Relaxed structures from a DFT study of interstitial H near the interface of Si3N4 on Si(001)

They can include metastable forms and reference structures, such as a clean host or a free molecule. Learned potentials proposed many of the starting structures, and made any amorphous part.

A periodic cell (H19N72Si163, charge +1), relaxed in r2SCAN:
254
Lattice="11.5491 0 0 0 11.5491 0 0.5542 0.4135 28.1478" pbc="T T T"
N 6.865 3.523 0.025
Si 6.566 8.943 0.032
N 11.408 5.021 0.09
N 6.564 10.631 0.119
H 0.102 5.991 0.251
N 4.039 3.928 0.461
N 4.16 0.215 0.567
Si 9.719 0.454 0.787
Si 9.926 4.552 0.969
Si 9.721 8.465 0.964
Si 2.482 3.451 1.136
Si 5.642 3.791 1.204
Si 2.552 11.51 1.228
Si 2.813 7.716 1.314
Si 5.648 11.405 1.403
Si 5.21 7.827 1.532
Si 9.969 2.364 2.206
Si 2.124 5.655 2.33
Si 9.769 6.385 2.365
Si 5.883 5.802 2.494
Si 9.63 10.203 2.475
Si 5.99 1.908 2.564
Si 2.162 9.628 2.564
Si 2.267 1.796 2.695
Si 5.713 9.669 2.919
Si 8.032 2.154 3.704
Si 0.183 6.048 3.686
Si 0.201 2.141 3.777
Si 7.87 6.044 3.756
Si 0.098 9.878 3.754
Si 3.964 5.765 3.873
Si 7.822 9.843 3.94
Si 4.145 1.924 4.043
Si 3.837 9.728 4.208
Si 0.179 4.103 5.095
Si 7.915 4.068 5.093
Si 0.163 7.919 5.124
Si 0.164 0.217 5.182
Si 7.885 0.268 5.208
Si 7.843 7.88 5.224
Si 4.042 3.921 5.287
Si 3.948 7.692 5.302
Si 4.002 0.117 5.48
Si 2.059 4.023 6.549
Si 6.013 4.023 6.546
Si 9.813 4.035 6.484
Si 9.802 7.852 6.529
Si 9.801 0.186 6.578
Si 2.017 7.842 6.591
Si 5.925 7.832 6.588
Si 2.011 0.203 6.677
Si 6.008 0.184 6.671
Si 9.808 2.147 7.91
Si 2.052 5.932 7.938
Si 5.954 5.924 7.944
Si 9.767 5.927 7.888
Si 9.775 9.77 7.915
Si 5.976 2.143 7.969
Si 2.04 2.151 7.979
Si 2.076 9.759 7.952
Si 5.966 9.753 7.956
Si 7.906 2.147 9.307
Si 4.009 2.151 9.285
Si 11.689 2.153 9.342
Si 3.998 5.934 9.279
Si 7.868 5.934 9.302
Si 11.674 5.866 9.265
Si 7.872 9.744 9.329
Si 4.019 9.784 9.296
Si 11.704 9.803 9.293
Si 11.406 7.816 10.515
Si 4.026 0.187 10.59
Si 7.888 0.183 10.595
Si 11.711 0.186 10.634
Si 4.006 4.059 10.682
Si 7.878 4.058 10.71
Si 4.069 7.841 10.665
Si 7.838 7.815 10.716
Si 11.713 4.057 10.752
H 1.085 7.562 11.524
Si 2.114 0.209 11.946
Si 5.954 0.222 11.921
Si 5.919 4.077 12.046
Si 9.791 11.673 11.963
Si 2.123 4.076 12.096
Si 9.792 4.061 12.089
Si 5.928 7.822 12.121
Si 9.718 7.779 12.133
Si 2.432 7.832 12.345
Si 5.886 2.12 13.317
Si 9.808 2.054 13.27
Si 5.988 9.874 13.28
Si 2.149 2.098 13.359
Si 9.799 9.766 13.355
Si 2.088 9.904 13.378
Si 5.9 5.896 13.573
Si 9.816 5.898 13.597
Si 2.201 5.865 13.682
Si 7.857 2.013 14.532
Si 11.73 2.016 14.594
Si 4.077 10.026 14.603
Si 7.871 9.732 14.686
Si 11.703 9.765 14.728
Si 4.034 2.188 14.798
Si 7.829 5.837 14.931
Si 11.775 5.924 15.003
Si 4.081 5.896 15.176
Si 7.861 11.714 15.927
Si 4.139 8.213 15.993
Si 11.647 11.721 16.025
Si 4.027 0.284 16.149
Si 7.88 3.731 16.081
Si 11.731 3.781 16.101
Si 7.784 7.859 16.154
Si 11.851 7.973 16.261
Si 4.017 3.781 16.604
H 9.623 9.783 17.124
Si 9.691 0.672 17.293
Si 9.81 3.147 17.288
Si 9.75 8.296 17.317
Si 2.373 8.676 17.408
Si 6.049 11.693 17.401
Si 1.998 11.78 17.408
Si 5.926 8.523 17.482
Si 6.194 3.204 17.655
Si 1.82 3.299 17.742
N 6.094 10.126 18.191
N 2.117 10.24 18.263
N 6.308 1.54 18.46
N 1.632 1.632 18.483
N 2.783 7.425 18.55
N 5.67 7.365 18.747
H 6.399 6.66 18.82
N 9.821 3.993 18.87
N 6.668 4.329 18.944
N 1.352 4.519 18.939
H 11.598 7.171 18.9
H 6.818 10.091 18.921
N 4.034 5.09 19.432
Si 4.192 6.823 19.414
N 11.139 9.884 19.442
Si 9.934 11.148 19.413
Si 1.366 7.322 19.547
Si 9.829 8.708 19.623
Si 8.244 4.061 19.674
Si 11.347 4.243 19.76
Si 1.251 10.142 19.8
Si 0.791 1.36 20.058
N 8.754 10.07 20.126
N 10.677 0.865 20.231
Si 6.438 1.676 20.224
Si 5.386 4.292 20.19
Si 2.487 4.883 20.267
H 10.056 1.644 20.424
N 7.845 2.612 20.613
N 1.644 8.723 20.551
N 5.123 2.694 20.695
N 0.519 2.92 20.656
N 1.761 6.322 20.82
N 1.6 11.528 20.811
H 4.018 10.252 20.867
N 9.305 7.752 20.985
N 8.409 5.042 21.085
H 6.132 8.641 21.052
N 4.171 7.165 21.185
N 10.967 5.062 21.267
N 6.008 0.55 21.503
Si 2.594 7.718 21.535
H 6.536 5.785 21.605
Si 8.356 9.205 21.605
N 5.798 5.094 21.665
Si 9.611 6.143 21.684
N 6.631 9.206 21.738
N 3.11 4.363 21.811
N 4.001 10.387 21.88
Si 11.263 3.481 22.045
Si 8.315 3.582 21.995
Si 4.899 1.786 22.153
Si 4.302 5.695 22.215
Si 2.668 11.464 22.233
Si 5.713 10.561 22.292
N 3.184 1.566 22.358
N 9.799 2.77 22.379
H 11.606 8.768 22.501
Si 2.519 3.097 22.835
H 11.036 11.56 22.796
N 11.319 7.963 23.046
N 2.424 8.071 23.118
N 0.835 3.031 23.214
N 8.977 9.529 23.231
N 9.303 6.407 23.417
N 8.003 3.798 23.705
N 5.453 2.026 23.811
Si 9.83 8.074 23.831
N 2.111 10.829 23.806
N 10.904 11.513 23.806
N 8.234 0.934 23.851
Si 9.117 2.403 23.901
N 4.23 5.938 23.916
Si 1.115 7.42 23.933
N 6.064 10.813 24
N 1.368 5.777 24.083
H 4.449 7.912 24.239
Si 9.24 11.072 24.175
Si 2.681 9.238 24.321
Si 6.599 0.873 24.438
N 3.094 3.52 24.373
H 0.605 5.262 24.514
Si 8.401 5.316 24.476
Si 2.835 5.194 24.742
N 4.315 8.812 24.691
Si 11.994 2.734 24.837
Si 0.81 11.53 24.77
N 7.053 6.292 24.883
Si 5.506 5.63 25.017
N 10.287 2.499 25.071
Si 4.479 2.787 25.065
N 1.416 8.422 25.328
Si 5.569 9.76 25.284
N 1.303 1.476 25.528
N 10.108 8.386 25.555
N 5.249 4.129 25.791
N 11.955 4.077 25.896
N 8.822 10.829 25.853
N 9.122 4.875 26.009
N 11.897 10.704 26.142
N 6.586 0.999 26.183
Si 10.315 3.714 26.247
N 3.934 1.722 26.309
N 6.994 8.832 26.28
Si 11.674 9.026 26.261
Si 6.778 7.067 26.441
Si 8.831 9.217 26.35
N 2.821 5.331 26.483
N 4.76 10.568 26.52
N 5.202 6.511 26.569
Si 2.315 1.708 26.933
Si 5.045 0.624 26.993
H 4.043 10.028 26.987
Si 8.01 11.931 27.025
Si 4.448 5.055 27.066
Si 1.423 4.568 27.153
H 10.275 3.252 27.632
Si 8.588 5.075 27.675
N 7.797 6.576 27.69
Si 12.006 11.068 27.819
N 9.039 1.325 27.895
N 2.061 3.173 27.933
H 2.983 8.315 28.032
N 11.612 9.24 28.029
N 2.043 11.876 27.989
H 7.758 2.968 28.113
H 8.396 7.304 28.069
N 8.849 8.994 28.061

A periodic cell (H19N72Si163, charge +1), relaxed in r2SCAN:
254
Lattice="11.5491 0 0 0 11.5491 0 0.5542 0.4135 28.1478" pbc="T T T"
N 6.874 3.522 0.027
Si 6.571 8.94 0.029
N 11.417 5.019 0.1
N 6.571 10.628 0.123
H 0.101 5.994 0.246
N 4.047 3.925 0.466
N 4.168 0.216 0.573
Si 9.726 0.454 0.786
Si 9.931 4.553 0.972
Si 9.725 8.466 0.964
Si 2.491 3.445 1.138
Si 5.651 3.787 1.206
Si 2.56 11.508 1.231
Si 2.823 7.714 1.318
Si 5.657 11.401 1.405
Si 5.219 7.827 1.536
Si 9.978 2.364 2.206
Si 2.133 5.651 2.329
Si 9.774 6.387 2.367
Si 5.895 5.802 2.496
Si 9.635 10.205 2.475
Si 6.014 1.901 2.56
Si 2.172 9.624 2.571
Si 2.278 1.792 2.699
Si 5.72 9.666 2.928
Si 8.052 2.151 3.714
Si 0.192 6.049 3.682
Si 0.21 2.136 3.777
Si 7.881 6.045 3.763
Si 0.103 9.886 3.754
Si 3.974 5.758 3.872
Si 7.83 9.846 3.945
Si 4.17 1.896 4.031
Si 3.843 9.723 4.22
Si 0.19 4.104 5.088
Si 7.945 4.071 5.102
Si 0.151 7.922 5.114
Si 0.167 0.22 5.191
Si 7.897 0.265 5.22
Si 7.854 7.884 5.229
Si 4.094 3.896 5.258
Si 3.962 7.68 5.315
Si 4.011 0.111 5.496
Si 2.102 3.975 6.492
Si 9.844 4.034 6.505
Si 9.809 7.875 6.544
Si 9.811 0.176 6.596
Si 6.044 4.016 6.553
Si 5.941 7.838 6.6
Si 1.999 7.912 6.586
Si 2.013 0.213 6.686
Si 6.019 0.18 6.683
Si 2.347 5.941 7.742
Si 9.807 2.141 7.919
Si 6.024 5.924 7.942
Si 9.788 5.944 7.892
Si 5.984 2.14 7.98
Si 2.046 2.161 7.998
Si 2.072 9.792 7.995
Si 5.978 9.754 7.975
Si 9.801 9.772 7.954
H 1.288 5.578 8.878
Si 7.909 2.143 9.323
Si 4.017 2.15 9.296
Si 11.679 2.153 9.349
Si 7.906 5.942 9.331
Si 4.104 5.959 9.3
Si 7.884 9.738 9.347
Si 4.03 9.78 9.31
Si 11.709 9.761 9.352
Si 11.442 5.933 9.541
Si 4.018 0.186 10.603
Si 7.888 0.18 10.611
Si 11.714 0.183 10.639
Si 3.988 4.062 10.681
Si 7.869 4.054 10.727
Si 7.872 7.821 10.748
Si 4.021 7.856 10.702
Si 11.664 4.004 10.826
Si 11.724 7.875 10.801
Si 5.948 0.221 11.931
Si 2.105 0.203 11.963
Si 9.793 11.667 11.976
Si 2.106 4.086 12.112
Si 5.9 4.085 12.053
Si 2.135 7.823 12.142
Si 5.919 7.826 12.112
Si 9.776 7.787 12.142
Si 9.745 4.046 12.154
Si 9.787 2.03 13.305
Si 5.873 2.123 13.321
Si 2.075 9.857 13.34
Si 5.975 9.87 13.286
Si 2.142 2.099 13.361
Si 9.791 9.764 13.377
Si 2.138 5.928 13.623
Si 5.876 5.91 13.572
Si 9.794 5.916 13.622
Si 7.833 2.006 14.553
Si 11.725 2.017 14.606
Si 4.047 10.018 14.583
Si 7.855 9.735 14.692
Si 11.709 9.773 14.726
Si 4.021 2.192 14.801
Si 7.8 5.843 14.94
Si 11.759 5.921 15.006
Si 4.026 5.923 15.133
Si 7.842 11.708 15.944
Si 4.121 8.219 15.985
Si 11.642 11.72 16.033
Si 4.012 0.278 16.135
Si 7.867 3.736 16.088
Si 11.721 3.785 16.107
Si 7.768 7.865 16.161
Si 11.84 7.976 16.259
Si 3.998 3.801 16.587
H 9.612 9.785 17.13
Si 9.681 0.674 17.295
Si 9.8 3.148 17.289
Si 9.74 8.298 17.317
Si 2.361 8.676 17.409
Si 6.024 11.694 17.405
Si 1.993 11.782 17.41
Si 5.906 8.527 17.481
Si 6.176 3.212 17.654
Si 1.813 3.304 17.741
N 6.063 10.127 18.2
N 2.112 10.242 18.267
N 6.283 1.546 18.46
N 1.632 1.636 18.486
N 2.773 7.427 18.554
N 5.659 7.365 18.746
H 6.385 6.656 18.807
N 9.814 3.994 18.874
N 6.658 4.332 18.948
N 1.345 4.523 18.942
H 11.587 7.173 18.909
H 6.789 10.091 18.926
N 4.026 5.091 19.438
Si 4.183 6.825 19.415
N 11.134 9.886 19.445
Si 9.929 11.151 19.414
Si 1.357 7.325 19.55
Si 9.825 8.71 19.623
Si 8.236 4.063 19.674
Si 11.34 4.244 19.762
Si 1.246 10.144 19.802
Si 0.789 1.362 20.058
N 8.75 10.073 20.13
N 10.675 0.868 20.232
Si 6.428 1.68 20.222
Si 5.379 4.296 20.194
Si 2.48 4.886 20.27
H 10.054 1.648 20.417
N 7.838 2.613 20.613
N 1.637 8.726 20.557
N 5.117 2.699 20.703
N 0.517 2.922 20.66
N 1.755 6.325 20.825
N 1.597 11.53 20.814
H 4.013 10.247 20.872
N 9.303 7.754 20.989
N 8.403 5.042 21.088
H 6.131 8.643 21.054
N 4.166 7.167 21.188
N 10.962 5.062 21.271
N 6.004 0.553 21.506
Si 2.589 7.72 21.536
H 6.529 5.79 21.606
Si 8.354 9.207 21.606
N 5.793 5.098 21.67
Si 9.606 6.144 21.684
N 6.629 9.207 21.742
N 3.103 4.367 21.817
N 3.998 10.387 21.884
Si 11.26 3.482 22.047
Si 8.311 3.581 21.995
Si 4.896 1.787 22.157
Si 4.296 5.699 22.217
Si 2.665 11.466 22.233
Si 5.71 10.563 22.292
N 3.182 1.568 22.364
N 9.796 2.769 22.381
H 11.607 8.759 22.491
Si 2.517 3.099 22.838
H 11.038 11.561 22.799
N 11.32 7.964 23.05
N 2.424 8.07 23.121
N 0.832 3.032 23.218
N 8.975 9.53 23.235
N 9.3 6.408 23.418
N 8.002 3.799 23.708
N 5.453 2.026 23.815
Si 9.83 8.075 23.83
N 2.111 10.83 23.81
N 10.904 11.515 23.809
N 8.234 0.934 23.855
Si 9.116 2.404 23.902
N 4.228 5.94 23.921
Si 1.115 7.421 23.936
N 6.063 10.815 24.002
N 1.367 5.778 24.092
H 4.448 7.913 24.244
Si 9.241 11.072 24.176
Si 2.681 9.239 24.321
Si 6.6 0.873 24.441
N 3.092 3.52 24.378
H 0.602 5.263 24.518
Si 8.401 5.318 24.476
Si 2.834 5.194 24.747
N 4.314 8.813 24.697
Si 11.994 2.733 24.84
Si 0.81 11.53 24.772
N 7.053 6.292 24.887
Si 5.505 5.63 25.019
N 10.287 2.501 25.073
Si 4.478 2.788 25.067
N 1.419 8.422 25.332
Si 5.569 9.762 25.285
N 1.303 1.475 25.534
N 10.111 8.385 25.556
N 5.251 4.129 25.793
N 11.956 4.074 25.904
N 8.825 10.829 25.855
N 9.125 4.88 26.01
N 11.899 10.703 26.145
N 6.589 0.998 26.187
Si 10.315 3.715 26.247
N 3.936 1.722 26.314
N 6.996 8.831 26.284
Si 11.676 9.025 26.261
Si 6.779 7.065 26.443
Si 8.835 9.216 26.351
N 2.823 5.328 26.489
N 4.765 10.568 26.527
N 5.203 6.51 26.574
Si 2.317 1.706 26.935
Si 5.049 0.625 26.996
H 4.041 10.032 26.986
Si 8.014 11.929 27.026
Si 4.452 5.054 27.069
Si 1.426 4.566 27.158
H 10.266 3.255 27.634
Si 8.593 5.078 27.675
N 7.797 6.575 27.695
Si 12.011 11.066 27.82
N 9.042 1.324 27.899
N 2.065 3.17 27.939
H 2.99 8.313 28.038
N 11.617 9.239 28.032
N 2.049 11.872 27.994
H 7.767 2.967 28.114
H 8.399 7.305 28.067
N 8.854 8.992 28.063

A periodic cell (H19N72Si163, charge +1), relaxed in r2SCAN:
254
Lattice="11.5491 0 0 0 11.5491 0 0.5542 0.4135 28.1478" pbc="T T T"
N 6.866 3.527 0.026
Si 6.566 8.945 0.03
N 11.409 5.023 0.097
N 6.564 10.632 0.118
H 0.098 5.996 0.253
N 4.041 3.931 0.465
N 4.16 0.216 0.569
Si 9.718 0.455 0.786
Si 9.925 4.554 0.972
Si 9.721 8.468 0.963
Si 2.484 3.451 1.139
Si 5.644 3.792 1.207
Si 2.553 11.511 1.228
Si 2.815 7.717 1.315
Si 5.65 11.404 1.402
Si 5.211 7.83 1.532
Si 9.969 2.363 2.205
Si 2.127 5.656 2.332
Si 9.769 6.388 2.367
Si 5.885 5.807 2.497
Si 9.631 10.204 2.477
Si 5.998 1.902 2.559
Si 2.165 9.628 2.567
Si 2.27 1.794 2.696
Si 5.716 9.668 2.922
Si 8.036 2.147 3.707
Si 0.185 6.048 3.685
Si 0.201 2.132 3.773
Si 7.873 6.049 3.76
Si 0.099 9.878 3.756
Si 3.966 5.767 3.876
Si 7.825 9.842 3.945
Si 4.155 1.908 4.035
Si 3.839 9.726 4.212
Si 0.181 4.096 5.085
Si 7.913 4.066 5.086
Si 0.168 7.918 5.125
Si 0.164 0.214 5.187
Si 7.891 0.264 5.218
Si 7.849 7.883 5.236
Si 4.067 3.906 5.265
Si 3.949 7.693 5.314
Si 4.005 0.111 5.488
Si 2.081 3.981 6.506
Si 9.812 4.023 6.472
Si 9.816 7.864 6.539
Si 9.808 0.171 6.593
Si 6.02 4.024 6.551
Si 2.011 7.843 6.603
Si 5.928 7.837 6.596
Si 2.01 0.189 6.682
Si 6.011 0.182 6.678
Si 9.802 2.144 7.909
Si 2.111 5.883 7.88
Si 5.961 5.928 7.95
Si 9.748 5.922 7.872
Si 2.045 2.143 7.977
Si 5.975 2.143 7.973
Si 2.074 9.758 7.98
Si 5.969 9.754 7.969
Si 9.794 9.766 7.954
Si 11.706 5.632 9.115
Si 7.904 2.148 9.313
Si 4.009 2.153 9.291
Si 11.685 2.17 9.333
Si 4.008 5.946 9.29
Si 7.872 5.938 9.316
Si 7.875 9.747 9.34
Si 4.022 9.782 9.307
Si 11.713 9.84 9.345
H 0.329 7.057 9.798
Si 4.018 0.191 10.597
Si 7.886 0.188 10.605
Si 11.715 0.233 10.649
Si 4.003 4.064 10.682
Si 7.87 4.06 10.716
Si 7.856 7.823 10.726
Si 4.015 7.851 10.688
Si 11.716 4.036 10.793
Si 11.726 8.119 10.972
Si 5.948 0.229 11.927
Si 2.112 0.226 11.966
Si 9.789 11.688 11.972
Si 2.132 4.093 12.113
Si 5.912 4.086 12.052
Si 9.774 4.078 12.105
Si 5.912 7.827 12.106
Si 9.737 7.783 12.153
Si 2.177 7.857 12.187
Si 5.88 2.129 13.321
Si 9.802 2.066 13.281
Si 5.977 9.875 13.277
Si 2.149 2.115 13.371
Si 9.793 9.783 13.375
Si 2.085 9.896 13.367
Si 2.143 5.933 13.632
Si 5.878 5.914 13.568
Si 9.801 5.911 13.622
Si 7.848 2.027 14.538
Si 11.727 2.03 14.602
Si 4.064 10.039 14.595
Si 7.854 9.745 14.689
Si 11.708 9.787 14.732
Si 4.03 2.205 14.805
Si 7.803 5.849 14.935
Si 11.763 5.931 15.01
Si 4.033 5.931 15.137
Si 7.851 11.727 15.931
Si 4.124 8.23 15.986
Si 11.64 11.735 16.034
Si 4.019 0.294 16.143
Si 7.869 3.745 16.086
Si 11.722 3.793 16.108
Si 7.772 7.872 16.156
Si 11.84 7.987 16.261
Si 4.002 3.812 16.591
H 9.609 9.794 17.128
Si 9.681 0.685 17.297
Si 9.8 3.159 17.29
Si 9.74 8.308 17.318
Si 2.363 8.687 17.409
Si 6.035 11.708 17.401
Si 1.994 11.794 17.411
Si 5.911 8.537 17.479
Si 6.179 3.222 17.654
Si 1.814 3.313 17.743
N 6.08 10.139 18.19
N 2.112 10.253 18.265
N 1.631 1.646 18.486
N 6.291 1.557 18.459
N 2.774 7.437 18.552
N 5.66 7.378 18.745
H 6.391 6.675 18.818
N 9.814 4.004 18.873
N 6.66 4.342 18.947
N 1.345 4.532 18.941
H 11.589 7.182 18.904
H 6.805 10.103 18.918
N 4.027 5.101 19.436
Si 4.184 6.835 19.414
N 11.133 9.895 19.443
Si 9.928 11.159 19.415
Si 1.358 7.334 19.548
Si 9.824 8.718 19.623
Si 8.236 4.072 19.675
Si 11.34 4.254 19.762
Si 1.246 10.153 19.801
Si 0.788 1.371 20.059
N 8.749 10.081 20.128
N 10.674 0.876 20.231
Si 6.43 1.688 20.222
Si 5.379 4.305 20.193
Si 2.48 4.895 20.269
H 10.053 1.656 20.421
N 7.838 2.622 20.613
N 1.637 8.735 20.554
N 5.117 2.707 20.699
N 0.515 2.931 20.658
N 1.754 6.334 20.823
N 1.596 11.538 20.813
H 4.012 10.261 20.868
N 9.301 7.761 20.987
N 8.403 5.051 21.088
H 6.129 8.652 21.05
N 4.166 7.176 21.187
N 10.962 5.071 21.27
N 6.002 0.561 21.503
Si 2.588 7.729 21.535
H 6.529 5.797 21.608
Si 8.352 9.214 21.606
N 5.792 5.106 21.669
Si 9.606 6.152 21.685
N 6.627 9.215 21.738
N 3.103 4.375 21.814
N 3.997 10.396 21.881
Si 11.259 3.49 22.047
Si 8.31 3.59 21.995
Si 4.894 1.795 22.155
Si 4.295 5.706 22.217
Si 2.663 11.473 22.233
Si 5.708 10.57 22.29
N 3.18 1.576 22.361
N 9.795 2.777 22.38
H 11.604 8.771 22.496
Si 2.515 3.107 22.837
H 11.034 11.568 22.797
N 11.316 7.97 23.048
N 2.42 8.078 23.119
N 0.831 3.039 23.216
N 8.973 9.536 23.233
N 9.298 6.415 23.418
N 8 3.805 23.706
N 5.45 2.032 23.813
Si 9.827 8.081 23.831
N 2.108 10.837 23.808
N 10.901 11.521 23.807
N 8.231 0.941 23.853
Si 9.114 2.41 23.902
N 4.226 5.946 23.92
Si 1.112 7.427 23.934
N 6.061 10.821 24
N 1.364 5.785 24.088
H 4.445 7.918 24.24
Si 9.238 11.079 24.175
Si 2.679 9.245 24.321
Si 6.597 0.88 24.439
N 3.09 3.527 24.376
H 0.601 5.271 24.518
Si 8.398 5.324 24.477
Si 2.831 5.201 24.746
N 4.312 8.818 24.692
Si 11.992 2.74 24.838
Si 0.807 11.536 24.771
N 7.05 6.298 24.885
Si 5.502 5.636 25.019
N 10.284 2.507 25.072
Si 4.475 2.793 25.067
N 1.415 8.429 25.33
Si 5.567 9.767 25.283
N 1.3 1.482 25.531
N 10.107 8.391 25.555
N 5.247 4.135 25.793
N 11.953 4.082 25.9
N 8.82 10.834 25.853
N 9.121 4.883 26.01
N 11.894 10.71 26.143
N 6.584 1.004 26.185
Si 10.313 3.721 26.247
N 3.932 1.728 26.312
N 6.993 8.836 26.281
Si 11.672 9.031 26.261
Si 6.776 7.071 26.442
Si 8.83 9.222 26.35
N 2.819 5.335 26.488
N 4.759 10.573 26.52
N 5.2 6.516 26.572
Si 2.313 1.712 26.934
Si 5.043 0.629 26.994
H 4.041 10.034 26.986
Si 8.008 11.934 27.025
Si 4.448 5.06 27.069
Si 1.422 4.572 27.157
H 10.268 3.258 27.633
Si 8.587 5.08 27.676
N 7.795 6.58 27.693
Si 12.005 11.071 27.819
N 9.037 1.328 27.897
N 2.061 3.176 27.937
H 2.984 8.316 28.034
N 11.612 9.244 28.029
N 2.042 11.878 27.99
H 7.758 2.972 28.112
H 8.396 7.309 28.068
N 8.85 8.997 28.061
